Relaxed surfaces of RuZn3W4O16 (P2/c)

Miller indices refer to the conventional cell with roughly a = 9.9 Å, b = 5.7 Å, c = 10.5 Å, beta = 117.3°. A slab's termination, or an adsorbate's site, needn't be the most stable one. Unless it was free, the lattice is the bulk crystal's, which may come from another functional.

A (010) slab (64 O, 4 Ru, 16 W and 12 Zn atoms), relaxed in RPBE:
96
Lattice="10.0122 0 0 -4.8989 9.5232 0 0 0 25.1091" pbc="T T F"
O 2.847 1.075 7.341
O 4.715 3.687 7.341
O 7.843 1.156 7.364
O -0.28 3.605 7.364
O 2.951 5.956 7.415
O -0.287 8.328 7.415
O -2.042 5.897 7.519
O 4.706 8.388 7.519
Ru -3.674 7.142 7.667
Zn 1.301 2.362 7.941
Zn 6.262 2.4 7.941
Zn 1.332 7.142 8.01
W 8.716 0.077 8.507
W -1.154 4.684 8.507
W 3.832 4.786 8.457
W -1.168 9.499 8.457
O 0.278 1.051 8.995
O 5.228 1.061 8.954
O 2.335 3.7 8.954
O 7.285 3.711 8.995
O 0.392 5.743 9.03
O 5.422 5.877 8.957
O -2.758 8.408 8.957
O 2.272 8.542 9.03
O 2.807 0.936 10.161
O 7.842 1.058 10.23
O -0.279 3.703 10.23
O 4.756 3.826 10.161
O 2.84 5.788 10.221
O -0.176 8.497 10.221
O -2.113 5.811 10.268
O 4.777 8.474 10.268
W 6.262 0.013 10.69
W 1.301 4.749 10.69
W 6.345 4.818 10.657
W -3.681 9.467 10.657
Zn 3.781 2.381 11.293
Zn 3.778 7.125 11.456
Zn -1.115 7.16 11.456
O 0.441 1.191 11.714
Ru -1.225 2.381 11.696
O 7.122 3.571 11.714
O 5.48 1.26 11.76
O 2.083 3.502 11.76
O 0.558 5.916 11.83
O 2.106 8.369 11.83
O 5.573 5.984 11.863
O -2.909 8.301 11.863
O 8.022 1.222 13.246
O -0.459 3.539 13.246
O 3.007 1.155 13.279
O 4.555 3.607 13.279
O 3.03 6.021 13.349
O -0.366 8.263 13.349
O -2.008 5.952 13.395
Ru -3.674 7.142 13.413
O 4.672 8.332 13.395
Zn 1.335 2.398 13.653
Zn 6.228 2.364 13.653
Zn 1.332 7.142 13.816
W 3.813 4.774 14.419
W -1.149 9.51 14.419
W 8.794 0.056 14.452
W -1.231 4.705 14.452
O 0.337 1.049 14.841
O 7.226 3.712 14.841
O 5.289 1.027 14.889
O 2.274 3.735 14.889
O 0.358 5.697 14.948
O 5.392 5.82 14.879
O -2.728 8.465 14.879
O 2.306 8.588 14.948
O 2.841 0.982 16.079
O 4.722 3.78 16.079
O -2.171 5.812 16.114
O 4.835 8.472 16.114
O 7.872 1.115 16.153
O -0.309 3.646 16.153
O 2.778 5.823 16.155
O -0.114 8.462 16.155
W 6.267 4.839 16.602
W -3.603 9.446 16.602
W 6.281 0.024 16.652
W 1.281 4.737 16.652
Zn 3.781 2.381 17.099
Zn -1.149 7.124 17.168
Zn 3.813 7.161 17.168
Ru -1.225 2.381 17.442
O 0.407 1.135 17.59
O 7.156 3.626 17.59
O 5.4 1.195 17.694
O 2.162 3.567 17.694
O 5.394 5.918 17.745
O -2.73 8.367 17.745
O 0.398 5.836 17.768
O 2.266 8.449 17.768

A (010) slab with CO added as an adsorbate (1 C, 65 O, 4 Ru, 16 W and 12 Zn atoms), relaxed in RPBE with the first 60 atoms held:
98
Lattice="10.0122 0 0 -4.8989 9.5232 0 0 0 25.1091" pbc="T T F"
O 2.847 1.075 6.091
O 7.843 1.156 6.114
O -0.28 3.605 6.114
O 4.715 3.687 6.091
O 2.951 5.956 6.165
O -0.287 8.328 6.165
O -2.042 5.897 6.269
O 4.706 8.388 6.269
Ru -3.674 7.142 6.417
Zn 1.301 2.362 6.691
Zn 6.262 2.4 6.691
Zn 1.332 7.142 6.76
W 3.832 4.786 7.207
W -1.168 9.499 7.207
W 8.716 0.077 7.257
W -1.154 4.684 7.257
O 0.278 1.051 7.745
O 5.228 1.061 7.704
O 2.335 3.7 7.704
O 7.285 3.711 7.745
O 5.422 5.877 7.707
O -2.758 8.408 7.707
O 0.392 5.743 7.78
O 2.272 8.542 7.78
O 2.807 0.936 8.911
O 4.756 3.826 8.911
O 7.842 1.058 8.98
O -0.279 3.703 8.98
O -2.113 5.811 9.018
O 2.84 5.788 8.971
O -0.176 8.497 8.971
O 4.777 8.474 9.018
W 6.262 0.013 9.44
W 1.301 4.749 9.44
W 6.345 4.818 9.407
W -3.681 9.467 9.407
Zn 3.781 2.381 10.043
Zn 3.778 7.125 10.206
Zn -1.115 7.16 10.206
Ru -1.225 2.381 10.446
O 0.441 1.191 10.464
O 5.48 1.26 10.51
O 2.083 3.502 10.51
O 7.122 3.571 10.464
O 0.558 5.916 10.58
O 5.573 5.984 10.613
O -2.909 8.301 10.613
O 2.106 8.369 10.58
O 3.007 1.155 12.029
O 8.022 1.222 11.996
O -0.459 3.539 11.996
O 4.555 3.607 12.029
O -2.008 5.952 12.145
O 3.03 6.021 12.099
O -0.366 8.263 12.099
O 4.672 8.332 12.145
Ru -3.674 7.142 12.163
Zn 1.335 2.398 12.403
Zn 6.228 2.364 12.403
Zn 1.332 7.142 12.566
W 8.783 0.052 13.206
W -1.228 4.712 13.204
W 3.814 4.779 13.167
W -1.144 9.509 13.17
O 5.293 1.031 13.625
O 0.33 1.052 13.598
O 2.276 3.738 13.639
O 7.238 3.709 13.607
O 5.4 5.822 13.621
O -2.732 8.468 13.626
O 0.36 5.692 13.696
O 2.305 8.557 13.676
O 2.837 0.993 14.825
O 4.741 3.777 14.822
O 7.842 1.099 14.887
O -0.271 3.656 14.942
O -2.164 5.807 14.869
O 2.799 5.826 14.881
O -0.121 8.477 14.879
O 4.831 8.485 14.863
W 6.266 4.839 15.349
W -3.602 9.456 15.343
W 6.3 0.034 15.382
W 1.312 4.744 15.417
Zn 3.801 2.375 15.864
Zn -1.128 7.136 15.9
Zn 3.807 7.171 15.915
Ru -1.165 2.46 16.341
O 0.433 1.132 16.365
O 5.402 1.19 16.431
O 7.134 3.649 16.374
O 2.239 3.599 16.45
O 0.446 5.882 16.497
O 5.393 5.933 16.471
O -2.734 8.362 16.468
O 2.263 8.441 16.496
C -0.575 3.278 17.858
O -0.284 3.714 18.899

A (010) slab with H2O added as an adsorbate (2 H, 65 O, 4 Ru, 16 W and 12 Zn atoms), relaxed in RPBE with the first 60 atoms held:
99
Lattice="10.0122 0 0 -4.8989 9.5232 0 0 0 25.1091" pbc="T T F"
O 2.847 1.075 6.091
O 7.843 1.156 6.114
O -0.28 3.605 6.114
O 4.715 3.687 6.091
O 2.951 5.956 6.165
O -0.287 8.328 6.165
O -2.042 5.897 6.269
O 4.706 8.388 6.269
Ru -3.674 7.142 6.417
Zn 1.301 2.362 6.691
Zn 6.262 2.4 6.691
Zn 1.332 7.142 6.76
W 3.832 4.786 7.207
W -1.168 9.499 7.207
W 8.716 0.077 7.257
W -1.154 4.684 7.257
O 0.278 1.051 7.745
O 5.228 1.061 7.704
O 2.335 3.7 7.704
O 7.285 3.711 7.745
O 5.422 5.877 7.707
O -2.758 8.408 7.707
O 0.392 5.743 7.78
O 2.272 8.542 7.78
O 2.807 0.936 8.911
O 4.756 3.826 8.911
O 7.842 1.058 8.98
O -0.279 3.703 8.98
O -2.113 5.811 9.018
O 2.84 5.788 8.971
O -0.176 8.497 8.971
O 4.777 8.474 9.018
W 6.262 0.013 9.44
W 1.301 4.749 9.44
W 6.345 4.818 9.407
W -3.681 9.467 9.407
Zn 3.781 2.381 10.043
Zn 3.778 7.125 10.206
Zn -1.115 7.16 10.206
Ru -1.225 2.381 10.446
O 0.441 1.191 10.464
O 5.48 1.26 10.51
O 2.083 3.502 10.51
O 7.122 3.571 10.464
O 0.558 5.916 10.58
O 5.573 5.984 10.613
O -2.909 8.301 10.613
O 2.106 8.369 10.58
O 3.007 1.155 12.029
O 8.022 1.222 11.996
O -0.459 3.539 11.996
O 4.555 3.607 12.029
O -2.008 5.952 12.145
O 3.03 6.021 12.099
O -0.366 8.263 12.099
O 4.672 8.332 12.145
Ru -3.674 7.142 12.163
Zn 1.335 2.398 12.403
Zn 6.228 2.364 12.403
Zn 1.332 7.142 12.566
W 8.799 0.061 13.203
W -1.226 4.705 13.204
W 3.811 4.777 13.17
W -1.153 9.506 13.168
O 0.341 1.045 13.599
O 5.29 1.026 13.641
O 2.274 3.726 13.634
O 7.224 3.714 13.598
O 5.388 5.82 13.633
O -2.726 8.458 13.629
O 0.355 5.713 13.686
O 2.31 8.587 13.703
O 2.839 0.976 14.83
O 4.73 3.77 14.828
O 7.862 1.128 14.901
O -0.295 3.638 14.875
O -2.167 5.801 14.868
O 2.772 5.804 14.89
O -0.105 8.462 14.9
O 4.831 8.477 14.869
W 6.283 0.038 15.384
W 1.255 4.71 15.387
W 6.276 4.822 15.356
W -3.601 9.443 15.362
Zn 3.759 2.391 15.834
Zn -1.141 7.118 15.909
Zn 3.815 7.131 15.87
Ru 8.78 2.35 16.289
O 0.409 1.111 16.37
O 5.386 1.196 16.446
O 2.154 3.557 16.44
O 7.156 3.627 16.373
O 0.392 5.828 16.504
O 5.398 5.911 16.488
O -2.718 8.358 16.494
O 2.278 8.474 16.53
H 7.848 0.364 17.818
O 7.918 1.328 18.006
H 6.983 1.618 18.015

A (010) slab with H2O added as an adsorbate (2 H, 65 O, 4 Ru, 16 W and 12 Zn atoms), relaxed in RPBE with the first 60 atoms held:
99
Lattice="10.0122 0 0 -4.8989 9.5232 0 0 0 25.1091" pbc="T T F"
O 2.847 1.075 6.091
O 7.843 1.156 6.114
O -0.28 3.605 6.114
O 4.715 3.687 6.091
O 2.951 5.956 6.165
O -0.287 8.328 6.165
O -2.042 5.897 6.269
O 4.706 8.388 6.269
Ru -3.674 7.142 6.417
Zn 1.301 2.362 6.691
Zn 6.262 2.4 6.691
Zn 1.332 7.142 6.76
W 3.832 4.786 7.207
W -1.168 9.499 7.207
W 8.716 0.077 7.257
W -1.154 4.684 7.257
O 0.278 1.051 7.745
O 5.228 1.061 7.704
O 2.335 3.7 7.704
O 7.285 3.711 7.745
O 5.422 5.877 7.707
O -2.758 8.408 7.707
O 0.392 5.743 7.78
O 2.272 8.542 7.78
O 2.807 0.936 8.911
O 4.756 3.826 8.911
O 7.842 1.058 8.98
O -0.279 3.703 8.98
O -2.113 5.811 9.018
O 2.84 5.788 8.971
O -0.176 8.497 8.971
O 4.777 8.474 9.018
W 6.262 0.013 9.44
W 1.301 4.749 9.44
W 6.345 4.818 9.407
W -3.681 9.467 9.407
Zn 3.781 2.381 10.043
Zn 3.778 7.125 10.206
Zn -1.115 7.16 10.206
Ru -1.225 2.381 10.446
O 0.441 1.191 10.464
O 5.48 1.26 10.51
O 2.083 3.502 10.51
O 7.122 3.571 10.464
O 0.558 5.916 10.58
O 5.573 5.984 10.613
O -2.909 8.301 10.613
O 2.106 8.369 10.58
O 3.007 1.155 12.029
O 8.022 1.222 11.996
O -0.459 3.539 11.996
O 4.555 3.607 12.029
O -2.008 5.952 12.145
O 3.03 6.021 12.099
O -0.366 8.263 12.099
O 4.672 8.332 12.145
Ru -3.674 7.142 12.163
Zn 1.335 2.398 12.403
Zn 6.228 2.364 12.403
Zn 1.332 7.142 12.566
W 8.79 0.054 13.201
W -1.209 4.72 13.201
W 3.84 4.795 13.168
W -1.18 9.493 13.174
O 0.314 1.074 13.562
O 2.297 3.706 13.616
O 7.249 3.732 13.608
O 5.419 5.835 13.616
O -2.751 8.463 13.648
O 5.267 1.002 13.666
O 0.378 5.689 13.713
O 2.293 8.579 13.696
O 2.85 0.95 14.849
O 4.771 3.781 14.807
O 7.848 1.11 14.904
O -0.287 3.638 14.915
O -2.12 5.832 14.911
O 2.849 5.758 14.876
O 4.797 8.499 14.851
O -0.122 8.411 14.953
W 1.397 4.588 15.374
W 6.285 4.876 15.351
W -3.664 9.51 15.366
W 1.382 9.5 15.396
Zn 3.911 2.315 15.808
Zn 3.814 7.151 15.906
Zn -0.858 6.897 16
Ru 8.731 2.417 16.173
O 0.337 1.228 16.299
O 2.288 3.438 16.413
O 7.12 3.652 16.364
O 5.442 1.155 16.477
O 5.386 5.944 16.485
O 2.273 8.399 16.513
O 0.653 5.693 16.57
O -3.004 8.53 16.665
H -2.002 7.901 17.903
O -1.267 7.246 18.046
H -0.541 7.703 18.501
